Relaxed surfaces of ZrNb2C3 (P-3m1)

Miller indices refer to the conventional cell with roughly a = 3.2 Å, c = 7.9 Å. A slab's termination, or an adsorbate's site, needn't be the most stable one. Unless it was free, the lattice is the bulk crystal's, which may come from another functional.

A (10-12) slab (15 C, 10 Nb and 5 Zr atoms), relaxed in r2SCAN:
30
Lattice="3.2191 0 0 0 9.6592 0 0 0 24.1933" pbc="T T F"
C 1.61 1.626 7.534
C 1.61 4.763 7.513
C 1.61 8.136 7.539
Zr 0 6.473 7.56
Nb 0 0.054 7.729
Nb 0 3.194 7.691
C 0 0.012 9.807
Nb 1.61 1.553 9.837
C 0 3.188 9.75
C 0 6.527 9.805
Nb 1.61 8.111 9.833
Zr 1.61 4.896 9.868
Nb 0 9.618 12.007
C 1.61 1.556 12.069
Zr 0 3.222 12.097
C 1.61 4.889 12.125
C 1.61 8.052 12.097
Nb 0 6.486 12.187
Zr 1.61 1.549 14.326
C 0 3.256 14.443
Nb 1.61 4.892 14.356
C 0 6.432 14.386
Nb 1.61 7.993 14.36
C 0 9.578 14.388
Nb 0 3.251 16.503
Nb 0 6.391 16.465
Zr 0 9.631 16.633
C 1.61 1.681 16.68
C 1.61 4.819 16.659
C 1.61 7.968 16.655
